Relaxed point defects in Sc2SeS2 (Immm)

Each is one defect in a periodic cell, named by the atoms that it adds and removes. Nearby atoms may have rearranged, and its site needn't be the most stable one. Unless it was free, the lattice is the bulk crystal's, which may come from another functional.

Se in place of one Sc atom (S20Sc19Se11, charge -1), relaxed in r2SCAN:
50
Lattice="-3.7648 10.2249 0 -5.6473 -7.6687 -5.9292 -9.4121 -2.5562 5.9292" pbc="T T T"
Se -7.511 -2.608 -5.91
Se -10.47 2.024 -4.45
Sc -9.402 -2.65 -3.954
Sc -5.636 -2.601 -3.914
S -5.658 0.002 -3.731
S -9.416 -5.166 -3.615
S -5.625 -5.05 -3.62
S -9.374 -0.193 -3.572
S -11.254 2.52 -2.36
S -11.255 -7.713 -2.289
S -11.313 -2.646 -2.189
S -7.518 -2.546 -2.18
S -3.696 -2.526 -2.17
S -7.442 2.556 -2.163
Sc -3.802 0.016 -2.026
Sc -7.514 0.093 -1.953
Sc -7.545 5.044 -1.959
Sc -11.287 -5.182 -1.902
Sc -7.455 -5.037 -1.941
Sc -11.291 -0.128 -1.916
Sc -15.064 -0.029 -1.925
Se -16.906 0.004 -0.078
Se -1.989 0.988 -0.141
Se -13.166 -5.153 0.039
Se -9.372 -5.217 0.02
Se -5.631 -0.096 -0.024
Se -13.163 0.044 0.005
Se -9.407 0.07 -0.002
Se -9.406 5.066 0.032
Se -5.628 5.104 0.037
Sc -3.771 -0.082 1.839
Sc -15.18 0.012 1.938
Sc -11.287 0.007 1.913
Sc -7.502 -0.012 1.908
Sc -11.278 -5.109 1.971
Sc -11.276 5.089 1.969
Sc -7.526 5.067 1.956
S -7.519 -2.57 2.194
S -11.264 -2.547 2.233
S -7.524 7.595 2.245
S -7.51 2.527 2.253
S -15.048 2.572 2.257
S -11.291 2.559 2.283
S -13.176 0.015 3.631
S -9.358 0.02 3.637
S -13.168 5.14 3.742
S -9.396 5.076 3.719
Sc -9.319 -2.505 3.979
Sc -9.388 2.547 4.023
Sc -13.18 2.557 4.027

Se in place of one Sc atom (S20Sc19Se11, charge -3), loosely relaxed in r2SCAN:
50
Lattice="-3.7648 10.2249 0 -5.6473 -7.6687 -5.9292 -9.4121 -2.5562 5.9292" pbc="T T T"
Sc -9.35 -2.574 -4.003
Sc -5.613 -2.581 -3.972
S -5.555 -5.018 -3.768
S -9.285 -0.162 -3.764
S -9.381 -5.151 -3.725
S -5.63 -0.021 -3.742
Se -10.524 2.416 -2.901
S -11.387 -7.67 -2.274
S -11.285 -2.574 -2.311
S -3.695 -2.565 -2.267
S -7.479 -2.603 -2.233
Sc -7.437 -5.182 -2.053
S -7.296 2.543 -2.149
Sc -7.508 5.038 -2.077
Sc -11.281 -5.116 -1.984
Sc -11.212 0.025 -2.037
Sc -7.495 0.024 -2.027
Sc -3.737 -0.005 -1.956
Sc -15.095 -0.008 -1.918
S -12.097 2.683 -1.404
Se -13.158 -5.073 -0.054
Se -9.4 0.026 -0.058
Se -1.937 0.061 -0.128
Se -9.38 5.055 -0.063
Se -9.436 -4.793 -0.012
Se -13.161 -0.293 -0.032
Se -5.614 -0.073 0
Se -16.902 -0.036 -0.049
Se -5.609 5.144 -0.045
Sc -11.265 -5.09 1.899
Sc -15.108 -0.029 1.89
Sc -11.3 -0.036 1.871
Sc -7.501 -0.025 1.858
Sc -11.295 5.134 1.875
Sc -7.494 5.113 1.872
Sc -3.605 -0.023 2.026
S -15.004 2.566 2.136
S -11.264 -2.554 2.219
S -7.531 -2.56 2.216
S -11.29 2.561 2.178
S -7.509 2.557 2.18
S -7.512 7.662 2.224
S -13.137 0.011 3.617
S -9.398 0.007 3.616
S -13.142 5.103 3.645
S -9.396 5.09 3.6
Sc -13.163 2.542 3.939
Sc -9.398 2.544 3.936
Sc -9.415 -2.542 4.08
Se -11.253 2.514 5.859

Se in place of one Sc atom (S20Sc19Se11, charge -2, atomic moments summing to 0.7 μB), loosely relaxed in r2SCAN:
50
Lattice="-3.7648 10.2249 0 -5.6473 -7.6687 -5.9292 -9.4121 -2.5562 5.9292" pbc="T T T"
Se -7.511 -2.627 -5.919
Sc -5.655 -2.628 -3.922
Sc -9.402 -2.531 -3.921
S -5.637 -0.013 -3.693
S -9.443 -5.094 -3.626
S -5.615 -5.091 -3.645
S -9.394 -0.034 -3.626
S -11.26 -7.67 -2.245
S -11.299 -2.558 -2.19
S -3.709 -2.556 -2.223
S -7.519 -2.547 -2.193
S -11.36 2.558 -2.144
S -7.362 2.553 -2.068
Sc -7.468 -5.165 -1.97
Sc -3.789 -0.002 -1.963
Sc -7.541 5.031 -1.964
Sc -11.291 -5.11 -1.906
Sc -11.276 0.075 -1.914
Sc -7.517 0.075 -1.948
Sc -15.094 -0.001 -1.844
Se -1.979 1.025 -0.066
Se -13.164 -5.118 0.039
Se -9.392 -5.061 0.014
Se -5.573 -0.122 0.023
Se -16.903 0.023 0.037
Se -9.375 -0.026 0.021
Se -9.378 5.121 0.026
Se -5.617 5.242 0.029
Se -13.151 -0.048 0.056
Se -5.3 9.011 0.288
Sc -11.251 -5.115 1.946
Sc -11.256 -0.019 1.931
Sc -7.463 -0.025 1.935
Sc -11.249 5.11 1.926
Sc -15.135 -0.007 1.986
Sc -3.633 -0.018 1.983
Sc -7.504 5.118 1.982
S -11.265 2.543 2.249
S -7.499 2.552 2.235
S -11.247 -2.57 2.331
S -7.541 -2.568 2.306
S -15.035 2.56 2.251
S -7.571 7.636 2.337
S -13.093 5.077 3.647
S -13.147 0.016 3.668
S -9.332 0.009 3.653
S -9.398 5.083 3.711
Sc -9.379 2.538 3.998
Sc -13.158 2.557 4.001
Sc -9.375 -2.573 4.173

Sc in place of one S atom (S19Sc21Se10, charge +1), relaxed in r2SCAN:
50
Lattice="-3.7648 10.2249 0 -5.6473 -7.6687 -5.9292 -9.4121 -2.5562 5.9292" pbc="T T T"
Sc -5.656 -2.554 -4.061
Sc -9.417 2.535 -4.117
Sc -9.407 -2.596 -3.987
S -9.406 -0.013 -3.796
S -5.655 0.025 -3.781
S -9.39 -5.125 -3.701
S -5.617 -5.136 -3.731
S -11.27 -7.672 -2.267
S -3.779 -2.492 -2.269
S -11.282 2.535 -2.346
S -7.515 -2.603 -2.226
S -11.257 -2.55 -2.222
Sc -7.509 -0.12 -2.116
Sc -11.297 0.007 -2.076
Sc -7.481 -5.17 -2.013
Sc -15.052 -0.001 -2.031
Sc -3.749 0.064 -2.049
Sc -7.518 5.274 -2.044
Sc -11.221 -5.119 -1.914
Sc -7.505 2.55 -0.199
Se -16.938 0.032 -0.068
Se -13.157 0.02 -0.074
Se -1.89 0.02 -0.074
Se -9.312 0.362 -0.096
Se -5.738 0.365 -0.105
Se -9.304 4.721 -0.059
Se -5.739 4.764 -0.057
Se -13.178 -5.148 -0.023
Se -9.366 -5.123 -0.02
Se -1.926 5.073 -0.026
Sc -15.038 0.017 1.804
Sc -11.283 -5.103 1.885
Sc -11.281 0.024 1.873
Sc -3.78 0.002 1.899
Sc -7.555 -0.029 2.022
Sc -11.318 5.097 1.976
S -7.515 -2.57 2.108
S -11.285 -2.535 2.131
Sc -7.551 5.124 2.064
S -7.533 7.664 2.092
S -15.088 2.547 2.18
S -11.309 2.565 2.221
S -7.535 2.55 2.305
S -13.177 0.018 3.58
S -9.467 -0.01 3.68
S -13.205 5.101 3.683
S -9.457 5.121 3.724
Sc -9.395 -2.539 3.907
Sc -13.198 2.551 3.928
Sc -9.453 2.55 4.014

Sc in place of one S atom (S19Sc21Se10, charge +3), loosely relaxed in r2SCAN:
50
Lattice="-3.7648 10.2249 0 -5.6473 -7.6687 -5.9292 -9.4121 -2.5562 5.9292" pbc="T T T"
Sc -5.616 -2.556 -4.062
Sc -9.374 -2.529 -4.054
Sc -9.365 2.547 -4.022
S -9.395 -5.121 -3.739
S -5.604 -5.127 -3.701
S -9.371 0.016 -3.671
S -5.647 0.041 -3.659
S -11.262 -2.582 -2.29
S -3.747 -2.553 -2.293
S -7.491 -2.549 -2.291
S -11.262 -7.655 -2.22
S -11.14 2.556 -2.055
Sc -11.227 -5.115 -1.953
Sc -7.534 -5.059 -2.046
Sc -11.292 -0.057 -2.001
Sc -7.47 -0.07 -1.97
Sc -7.485 5.203 -2.009
Sc -15.043 -0.013 -1.919
Sc -3.755 0.006 -1.927
Se -13.155 -5.081 -0.081
Se -9.391 -5.044 -0.048
Se -13.137 -0.1 -0.011
Se -9.386 -0.109 -0.002
Se -16.916 -0.015 0.015
Se -5.641 0.041 0.01
Se -5.65 5.063 -0.041
Se -9.4 5.201 -0.026
Se -1.855 -0.024 0.06
Sc -9.51 2.553 0.083
Sc -14.976 -0.008 1.85
Sc -11.276 -5.127 1.882
Sc -3.784 0.007 1.915
Sc -11.31 -0.106 2.003
Sc -7.467 -0.041 1.996
S -11.215 2.545 2.006
S -7.639 2.564 2.016
Sc -11.347 5.201 1.97
Sc -7.484 5.176 1.955
S -15.068 2.516 2.201
S -7.512 7.698 2.226
S -11.276 -2.587 2.259
S -7.524 -2.541 2.251
S -9.404 5.115 3.646
S -13.173 0.012 3.689
S -9.394 0.006 3.693
S -13.172 5.091 3.663
Sc -9.404 -2.549 4.024
Sc -13.225 2.556 3.977
Sc -9.401 2.566 3.98
Se -11.287 2.607 5.849

Sc in place of one S atom (S19Sc21Se10, charge +5), loosely relaxed in r2SCAN:
50
Lattice="-3.7648 10.2249 0 -5.6473 -7.6687 -5.9292 -9.4121 -2.5562 5.9292" pbc="T T T"
Sc -9.504 2.54 -4.211
Sc -9.382 -2.57 -4.069
Sc -5.616 -2.577 -4.125
S -5.524 -5.187 -3.651
S -9.374 -5.145 -3.731
S -5.715 0.072 -3.676
S -9.267 0.039 -3.648
S -7.466 -2.659 -2.31
S -11.235 -2.586 -2.284
S -3.77 -2.447 -2.324
S -11.257 -7.652 -2.219
S -11.012 2.523 -2.056
Sc -7.516 -5.15 -2.022
Sc -11.243 -0.068 -2.036
Sc -15.029 -0.003 -1.964
Sc -3.807 0.077 -1.977
Sc -11.202 -5.116 -1.934
Sc -7.444 -0.301 -1.926
Sc -7.477 5.427 -1.922
Se -13.143 -5.068 -0.08
Se -13.072 -0.03 -0.065
Se -9.368 -5.099 -0.034
Se -9.363 -0.072 0.001
Se -16.913 -0.005 0.026
Se -1.922 -0.02 -0.015
Se -5.666 0.085 -0.005
Se -5.667 5.051 -0.018
Se -9.394 5.176 0.003
Sc -9.636 2.553 0.255
Sc -14.857 0.009 1.71
Sc -11.257 -5.128 1.861
Sc -3.845 0.007 1.889
Sc -11.285 -0.129 2.015
Sc -7.49 -0.025 2.03
S -7.673 2.571 2.024
Sc -11.349 5.225 2.008
Sc -7.495 5.178 1.996
S -11.273 2.558 2.092
S -11.284 -2.579 2.229
S -7.516 -2.529 2.235
S -7.487 7.707 2.211
S -15.131 2.502 2.264
S -13.184 0.038 3.648
S -9.4 0.006 3.719
S -13.191 5.1 3.68
S -9.407 5.126 3.684
Sc -9.41 -2.543 3.978
Sc -13.249 2.57 4
Sc -9.4 2.578 4.015
Se -11.293 2.531 5.856

Sc in place of one S atom (S19Sc21Se10, charge +2, atomic moments summing to 0.7 μB), loosely relaxed in r2SCAN:
50
Lattice="-3.7648 10.2249 0 -5.6473 -7.6687 -5.9292 -9.4121 -2.5562 5.9292" pbc="T T T"
Sc -9.445 2.544 -4.121
Sc -9.415 -2.588 -3.998
Sc -5.643 -2.556 -4.043
S -9.419 -0.01 -3.797
S -5.666 0.027 -3.771
S -9.407 -5.119 -3.691
S -5.63 -5.135 -3.732
S -11.256 -7.676 -2.287
S -3.777 -2.487 -2.256
S -11.279 2.539 -2.333
S -7.512 -2.609 -2.249
S -11.262 -2.541 -2.224
Sc -7.536 -0.125 -2.109
Sc -3.757 0.065 -2.056
Sc -7.53 5.268 -2.056
Sc -7.501 -5.166 -1.997
Sc -15.065 0.002 -1.991
Sc -11.293 0.014 -2.047
Sc -11.23 -5.12 -1.896
Sc -7.536 2.554 -0.265
Se -13.147 0.02 -0.092
Se -1.905 0.021 -0.087
Se -9.331 0.349 -0.085
Se -5.729 0.378 -0.097
Se -9.321 4.746 -0.05
Se -5.726 4.752 -0.063
Se -13.175 -5.144 -0.033
Se -9.367 -5.124 -0.013
Se -16.944 0.026 -0.048
Se -1.924 5.074 -0.009
Sc -15.016 0.014 1.811
Sc -11.283 -5.107 1.901
Sc -11.299 0.014 1.874
Sc -3.754 0.014 1.873
Sc -11.299 5.083 1.949
Sc -7.522 -0.049 1.973
Sc -7.523 5.139 2.012
S -7.519 -2.574 2.142
S -11.281 -2.542 2.143
S -7.54 7.671 2.131
S -15.078 2.545 2.193
S -11.299 2.555 2.224
S -7.53 2.553 2.306
S -13.177 0.02 3.602
S -9.431 -0.007 3.641
S -13.186 5.102 3.673
S -9.419 5.113 3.693
Sc -9.413 -2.551 3.925
Sc -13.186 2.551 3.929
Sc -9.472 2.546 4.03

Sc in place of one S atom (S19Sc21Se10, charge +4, atomic moments summing to 0.4 μB), relaxed in r2SCAN:
50
Lattice="-3.7648 10.2249 0 -5.6473 -7.6687 -5.9292 -9.4121 -2.5562 5.9292" pbc="T T T"
Sc -5.615 -2.562 -4.086
Sc -9.384 -2.543 -4.068
Sc -9.449 2.549 -4.107
S -9.391 -5.124 -3.735
S -5.578 -5.148 -3.682
S -9.324 0.029 -3.661
S -5.672 0.052 -3.667
S -11.253 -2.577 -2.29
S -7.487 -2.597 -2.302
S -3.757 -2.502 -2.303
S -11.259 -7.652 -2.223
Sc -7.536 -5.098 -2.032
Sc -11.27 -0.059 -2.02
S -11.094 2.543 -2.043
Sc -7.478 5.31 -1.98
Sc -11.226 -5.11 -1.949
Sc -7.454 -0.177 -1.949
Sc -15.039 -0.01 -1.932
Sc -3.776 0.037 -1.938
Se -13.156 -5.069 -0.082
Se -9.39 -5.059 -0.044
Se -13.099 -0.075 -0.043
Se -9.381 -0.084 -0.006
Se -16.912 -0.015 0.041
Se -1.889 -0.027 0.022
Se -5.641 0.066 0.013
Se -5.656 5.055 -0.043
Se -9.394 5.184 -0.025
Sc -9.571 2.553 0.176
Sc -14.894 -0.007 1.78
Sc -11.272 -5.128 1.872
Sc -3.787 0.01 1.921
Sc -11.3 -0.114 2.01
Sc -7.478 -0.039 2.009
S -11.248 2.548 2.047
S -7.648 2.563 2.018
Sc -11.346 5.2 1.979
Sc -7.485 5.174 1.961
S -7.521 -2.542 2.248
S -15.093 2.505 2.222
S -7.505 7.7 2.221
S -11.277 -2.583 2.258
S -13.172 0.022 3.679
S -9.396 0.002 3.704
S -13.181 5.092 3.665
S -9.4 5.119 3.653
Sc -9.402 -2.55 4.017
Sc -13.234 2.561 3.987
Sc -9.402 2.569 3.984
Se -11.286 2.574 5.851

Sc in place of one Se atom (S20Sc21Se9, charge +1, atomic moments summing to 1.3 μB), loosely relaxed in r2SCAN:
50
Lattice="-3.7648 10.2249 0 -5.6473 -7.6687 -5.9292 -9.4121 -2.5562 5.9292" pbc="T T T"
Sc -9.396 -2.513 -4.051
Sc -5.646 -2.538 -4.01
Sc -9.411 2.566 -3.965
S -9.408 -5.112 -3.708
S -5.647 -5.093 -3.651
S -9.413 0.028 -3.666
S -5.632 0.021 -3.666
S -11.302 -2.566 -2.308
S -7.526 -2.542 -2.254
S -11.289 -7.646 -2.196
S -3.776 -2.538 -2.239
Sc -11.292 -5.096 -1.962
Sc -7.585 -5.047 -1.993
Sc -11.328 -0.017 -1.952
S -11.191 2.584 -2.033
S -7.606 2.583 -2.035
Sc -7.466 5.179 -2.007
Sc -15.065 0.004 -1.909
Sc -7.492 -0.003 -1.948
Sc -3.749 0.025 -1.91
Se -13.176 -5.04 -0.051
Se -9.401 -5.017 -0.029
Se -13.197 -0.07 0.03
Se -9.414 -0.089 0.019
Se -5.633 -0.053 0.027
Sc -9.413 2.64 -0.003
Se -5.657 5.187 -0.032
Se -16.948 -0.002 0.058
Se -1.878 0.021 0.069
Sc -11.306 -5.08 1.909
Sc -11.348 5.166 1.949
Sc -7.488 5.172 1.919
Sc -15.065 -0.002 1.993
Sc -11.335 -0.02 1.997
Sc -7.502 -0.012 1.997
Sc -3.786 0.004 1.972
S -11.217 2.576 2.039
S -7.612 2.581 2.032
S -15.055 2.562 2.191
S -11.293 -2.548 2.275
S -7.537 -2.539 2.254
S -7.549 7.699 2.252
S -9.412 5.129 3.596
S -13.198 0.027 3.746
S -9.413 0.032 3.71
S -13.168 5.12 3.658
Sc -13.167 2.573 3.933
Sc -9.415 -2.526 4.028
Sc -9.4 2.587 3.96
Se -11.284 2.602 5.866

Sc in place of one Se atom (S20Sc21Se9, charge +3), relaxed in r2SCAN:
50
Lattice="-3.7648 10.2249 0 -5.6473 -7.6687 -5.9292 -9.4121 -2.5562 5.9292" pbc="T T T"
Sc -9.403 -2.511 -4.057
Sc -5.634 -2.54 -4.028
Sc -9.403 2.566 -3.956
S -9.419 -5.103 -3.727
S -9.416 0.024 -3.657
S -5.64 0.034 -3.66
S -5.658 -5.093 -3.639
S -11.287 -2.561 -2.282
S -7.53 -2.539 -2.264
S -3.773 -2.529 -2.251
S -11.285 -7.641 -2.2
Sc -11.282 -5.098 -1.957
Sc -7.609 -5.038 -2.013
Sc -11.342 -0.035 -1.964
Sc -7.476 -0.032 -1.961
S -11.193 2.58 -2.006
S -7.625 2.588 -2.006
Sc -7.468 5.2 -2.022
Sc -15.067 -0.004 -1.891
Sc -3.757 0.018 -1.888
Se -13.178 -5.035 -0.066
Se -9.391 -4.989 -0.035
Se -13.179 -0.081 0.031
Se -9.416 -0.072 0.011
Se -5.64 -0.05 0.041
Sc -9.411 2.577 -0.001
Se -5.674 5.177 -0.044
Se -16.944 0.001 0.065
Se -1.875 0 0.073
Sc -11.304 -5.081 1.897
Sc -15.027 0.003 1.946
Sc -3.789 0.025 1.949
Sc -7.46 5.196 1.941
Sc -11.326 -0.052 2.009
Sc -7.488 -0.036 2.008
S -11.203 2.576 2.005
S -7.614 2.589 2.015
Sc -11.373 5.181 1.962
S -15.062 2.561 2.203
S -7.546 7.713 2.248
S -11.294 -2.548 2.293
S -7.532 -2.538 2.265
S -9.406 5.13 3.573
S -13.177 0.039 3.722
S -9.403 0.027 3.711
S -13.179 5.115 3.66
Sc -9.419 -2.524 4.048
Sc -13.201 2.583 3.974
Sc -9.419 2.586 3.955
Se -11.29 2.612 5.867

Sc in place of one Se atom (S20Sc21Se9, charge +5), loosely relaxed in r2SCAN:
50
Lattice="-3.7648 10.2249 0 -5.6473 -7.6687 -5.9292 -9.4121 -2.5562 5.9292" pbc="T T T"
Se -7.525 -2.704 -5.858
Sc -9.394 2.528 -4.063
Sc -9.419 -2.581 -4.004
Sc -5.641 -2.63 -3.945
S -9.429 -0.06 -3.751
S -9.489 -5.145 -3.714
S -5.647 -0.081 -3.731
S -5.65 -5.172 -3.501
S -11.287 -7.743 -2.294
S -11.291 2.483 -2.278
S -7.502 2.511 -2.297
Sc -7.725 -5.246 -2.072
S -11.203 -2.604 -2.124
Sc -7.579 0.029 -2.06
Sc -7.311 4.983 -2.099
S -7.433 -2.637 -1.986
S -3.866 -2.64 -1.973
Sc -15.068 -0.047 -2.007
Sc -3.709 0.035 -2.047
Sc -11.331 -5.235 -1.856
Sc -11.211 -0.035 -1.896
Se -16.943 -0.026 -0.1
Se -13.171 -0.034 -0.109
Se -9.338 -5.247 0.034
Sc -5.659 -2.414 -0.024
Se -9.388 0.062 -0.042
Se -5.656 0.143 -0.033
Se -1.886 0.065 -0.033
Se -5.708 4.943 0.032
Se -13.177 -5.218 0.083
Sc -15.039 -0.099 1.82
Sc -11.265 -5.155 1.936
S -7.416 -2.643 1.926
Sc -11.295 -0.049 1.869
Sc -3.713 -0.014 1.941
S -7.665 7.576 1.91
Sc -7.601 0.021 1.982
S -11.286 -2.631 2.178
S -14.98 2.516 2.183
Sc -11.48 4.985 2.166
Sc -7.323 4.999 2.161
S -11.287 2.51 2.27
S -7.524 2.52 2.272
S -13.177 -0.052 3.607
S -9.4 5.054 3.601
S -9.425 -0.065 3.655
S -13.248 5.068 3.814
Sc -9.483 -2.571 4.009
Sc -13.148 2.452 4.042
Sc -9.418 2.5 4.041

Sc in place of one Se atom (S20Sc21Se9, charge -1), loosely relaxed in r2SCAN:
50
Lattice="-3.7648 10.2249 0 -5.6473 -7.6687 -5.9292 -9.4121 -2.5562 5.9292" pbc="T T T"
Sc -9.404 -2.514 -4.031
Sc -5.658 -2.529 -3.987
Sc -9.423 2.569 -3.961
S -9.397 -5.113 -3.706
S -5.636 -5.089 -3.663
S -9.405 0.029 -3.679
S -5.627 0.018 -3.687
S -11.31 -2.571 -2.299
S -11.295 -7.645 -2.201
S -7.531 -2.541 -2.233
S -3.781 -2.539 -2.222
Sc -11.291 -5.092 -1.978
Sc -7.569 -5.049 -1.993
Sc -11.315 -0.015 -1.965
Sc -7.49 0.025 -1.95
S -11.189 2.583 -2.023
S -7.61 2.589 -2.025
Sc -7.452 5.168 -2.013
Sc -15.067 0.013 -1.927
Sc -3.744 0.036 -1.936
Se -13.172 -5.046 -0.042
Se -9.405 -5.034 -0.033
Se -13.204 -0.06 0.019
Se -9.419 -0.113 0.019
Se -5.625 -0.044 0.032
Sc -9.409 2.622 -0.009
Se -5.644 5.202 -0.029
Se -16.958 -0.004 0.057
Se -1.873 0.034 0.058
Sc -11.308 -5.088 1.937
Sc -7.499 5.163 1.925
Sc -15.101 0.006 2.041
Sc -11.35 -0.002 1.999
Sc -7.525 -0.004 2.002
Sc -3.778 0.001 1.988
S -11.208 2.578 2.026
S -7.619 2.578 2.02
Sc -11.356 5.152 1.969
S -7.527 -2.543 2.221
S -15.038 2.565 2.167
S -7.544 7.698 2.25
S -11.287 -2.548 2.255
S -9.42 5.132 3.619
S -9.428 0.033 3.719
S -13.173 5.123 3.69
S -13.213 0.022 3.772
Sc -13.133 2.565 3.888
Sc -9.396 -2.531 3.997
Sc -9.388 2.587 3.953
Se -11.289 2.589 5.873

Sc in place of one Se atom (S20Sc21Se9, charge +2, atomic moments summing to 0.7 μB), relaxed in r2SCAN:
50
Lattice="-3.7648 10.2249 0 -5.6473 -7.6687 -5.9292 -9.4121 -2.5562 5.9292" pbc="T T T"
Sc -9.401 -2.512 -4.053
Sc -5.646 -2.536 -4.006
Sc -9.412 2.568 -3.963
S -9.426 -5.1 -3.724
S -9.427 0.026 -3.656
S -5.638 0.023 -3.666
S -5.658 -5.094 -3.638
S -11.288 -2.561 -2.285
S -7.535 -2.532 -2.252
S -11.284 -7.644 -2.201
S -3.778 -2.535 -2.235
Sc -7.608 -5.031 -2.001
S -11.199 2.585 -2.027
S -7.612 2.586 -2.041
Sc -7.459 5.179 -2.015
Sc -11.287 -5.096 -1.949
Sc -15.067 -0.002 -1.891
Sc -11.346 -0.034 -1.948
Sc -7.499 0.005 -1.949
Sc -3.754 0.02 -1.916
Se -13.178 -5.038 -0.054
Se -9.401 -5.005 -0.031
Se -13.19 -0.07 0.031
Se -9.419 -0.08 0.018
Se -5.636 -0.037 0.034
Sc -9.405 2.627 -0.012
Se -5.656 5.173 -0.04
Se -16.946 -0.006 0.062
Se -1.879 0.001 0.063
Sc -11.309 -5.088 1.918
Sc -3.79 0.027 1.947
Sc -11.358 5.154 1.95
Sc -7.463 5.185 1.917
Sc -15.055 0.004 1.994
Sc -11.325 -0.023 1.998
Sc -7.487 -0.039 1.993
S -11.217 2.568 2.041
S -7.61 2.588 2.023
S -15.04 2.562 2.186
S -7.547 7.711 2.248
S -11.288 -2.549 2.279
S -7.526 -2.545 2.257
S -9.395 5.129 3.574
S -13.188 0.027 3.743
S -9.395 0.025 3.703
S -13.177 5.118 3.665
Sc -13.176 2.576 3.942
Sc -9.417 -2.534 4.032
Sc -9.411 2.584 3.963
Se -11.281 2.605 5.87

Sc in place of one Se atom (S20Sc21Se9, charge +4, atomic moments summing to 0.4 μB), relaxed in r2SCAN:
50
Lattice="-3.7648 10.2249 0 -5.6473 -7.6687 -5.9292 -9.4121 -2.5562 5.9292" pbc="T T T"
Se -7.53 -2.683 -5.868
Sc -9.396 2.525 -4.055
Sc -9.418 -2.592 -3.988
Sc -5.638 -2.624 -3.957
S -9.448 -5.142 -3.684
S -9.42 -0.061 -3.74
S -5.652 -0.068 -3.724
S -5.649 -5.167 -3.556
S -11.287 -7.731 -2.288
S -11.287 2.484 -2.273
S -7.514 2.508 -2.284
S -11.249 -2.6 -2.17
Sc -7.655 -5.233 -2.009
S -7.437 -2.628 -2.008
S -3.859 -2.622 -1.998
Sc -15.067 -0.042 -1.992
Sc -7.569 0.013 -2.032
Sc -3.725 0.027 -2.028
Sc -7.382 5 -2.035
Sc -11.313 -5.21 -1.873
Sc -11.242 -0.044 -1.928
Se -16.939 -0.024 -0.086
Se -13.177 -0.026 -0.094
Se -9.367 -5.23 0.036
Sc -5.649 -2.539 -0.007
Se -9.407 0.035 -0.046
Se -5.646 0.08 -0.032
Se -1.88 0.056 -0.038
Se -5.682 4.95 0.031
Se -13.174 -5.208 0.065
Sc -15.045 -0.079 1.847
Sc -11.266 -5.164 1.945
Sc -11.3 -0.052 1.875
Sc -3.72 -0.005 1.941
S -7.426 -2.631 1.968
Sc -7.582 0.006 1.956
S -7.64 7.596 1.966
Sc -11.418 4.99 2.088
Sc -7.386 5.005 2.083
S -11.292 -2.63 2.192
S -15.021 2.519 2.222
S -11.286 2.503 2.254
S -7.525 2.513 2.262
S -9.415 -0.065 3.645
S -13.177 -0.043 3.618
S -9.4 5.06 3.62
S -13.205 5.074 3.764
Sc -9.461 -2.579 3.991
Sc -13.158 2.476 4.028
Sc -9.42 2.505 4.028

One interstitial Sc atom (S40Sc41Se20, charge +3), relaxed in r2SCAN:
101
Lattice="-7.5297 0 -11.8585 -7.5297 0 11.8585 -1.8824 12.7811 5.9292" pbc="T T T"
Sc -7.471 0.08 -9.877
S -7.53 2.57 -9.61
Sc -9.412 2.543 -7.844
Se -7.531 2.542 -5.932
Se -7.535 7.633 -5.928
Sc -9.412 2.531 -3.993
Sc -5.66 2.576 -4.012
Sc -9.359 7.583 -3.942
S -9.515 10.222 -3.891
S -9.41 5.092 -3.678
S -5.65 5.115 -3.676
S -11.302 2.549 -2.256
S -7.529 2.549 -2.254
S -3.769 2.576 -2.253
S -11.299 7.672 -2.259
S -11.298 12.767 -2.265
S -7.529 7.683 -2.235
S -7.53 12.761 -2.235
Sc -3.818 0.086 -1.989
Sc -11.276 0.003 -1.931
Sc -7.538 0.001 -1.934
Sc -11.291 5.095 -1.916
Sc -7.519 5.088 -1.919
Sc -3.766 5.135 -1.937
Sc -11.292 10.217 -1.944
Sc -7.485 10.22 -1.935
Se -13.18 0.033 -0.003
Se -5.645 0.034 -0.004
Se -1.881 0.096 -0.002
Se -13.179 5.125 0
Se -9.412 5.115 -0.001
Se -5.646 5.126 0.001
Se -13.187 10.224 -0.039
Se -9.403 10.222 -0.038
Se -5.657 10.224 0.035
Sc -11.285 0.009 1.932
Sc -7.548 0.005 1.929
Sc -15.051 5.117 1.92
Sc -11.295 5.11 1.938
Sc -7.543 5.093 1.92
Sc -3.768 5.127 1.917
Sc -11.296 10.215 1.929
Sc -7.574 10.222 1.935
Sc -3.77 10.23 1.942
Sc -3.825 0.084 1.977
S -11.298 2.554 2.249
S -15.057 7.689 2.235
S -11.294 7.669 2.246
S -7.53 7.684 2.231
S -11.292 12.766 2.243
S -7.53 12.762 2.232
S -7.522 2.552 2.25
S -3.766 2.572 2.251
S -3.764 7.682 2.262
S -13.185 5.114 3.676
S -9.409 5.111 3.675
S -5.65 5.099 3.681
S -1.884 5.099 3.679
S -13.18 10.221 3.671
S -9.413 10.22 3.671
Sc -5.708 7.59 3.945
S -5.547 10.228 3.888
Sc -13.162 2.574 4.006
Sc -9.414 2.557 3.986
Sc -5.66 2.553 4.01
Sc -1.825 7.588 3.951
Sc -13.163 7.657 4
Sc -9.422 7.653 3.995
Se -7.531 2.543 5.928
Se -3.766 2.545 5.929
Se -11.295 2.551 5.927
Se -7.526 7.634 5.929
Se -3.768 7.57 5.929
Se -11.295 7.691 5.927
Sc -3.767 10.224 5.931
Se -11.294 12.754 5.928
Sc -9.418 2.571 7.843
Sc -5.641 2.555 7.846
Sc -5.704 7.591 7.912
Sc -13.168 7.661 7.859
Sc -9.429 7.662 7.856
S -5.543 10.226 7.968
S -9.407 5.118 8.183
S -5.65 5.098 8.177
S -13.177 10.224 8.185
S -9.41 10.224 8.184
S -7.53 2.573 9.609
S -11.297 7.68 9.611
S -7.535 7.691 9.623
S -11.297 12.777 9.61
S -7.534 12.76 9.622
Sc -7.472 0.08 9.874
Sc -7.539 5.117 9.94
Sc -11.293 10.228 9.926
Sc -7.571 10.225 9.924
Se -9.414 5.124 11.859
Se -9.403 10.224 11.894
Sc -7.489 10.224 13.792
S -11.291 12.777 14.115
S -7.525 12.759 14.091
S -9.517 10.226 15.745
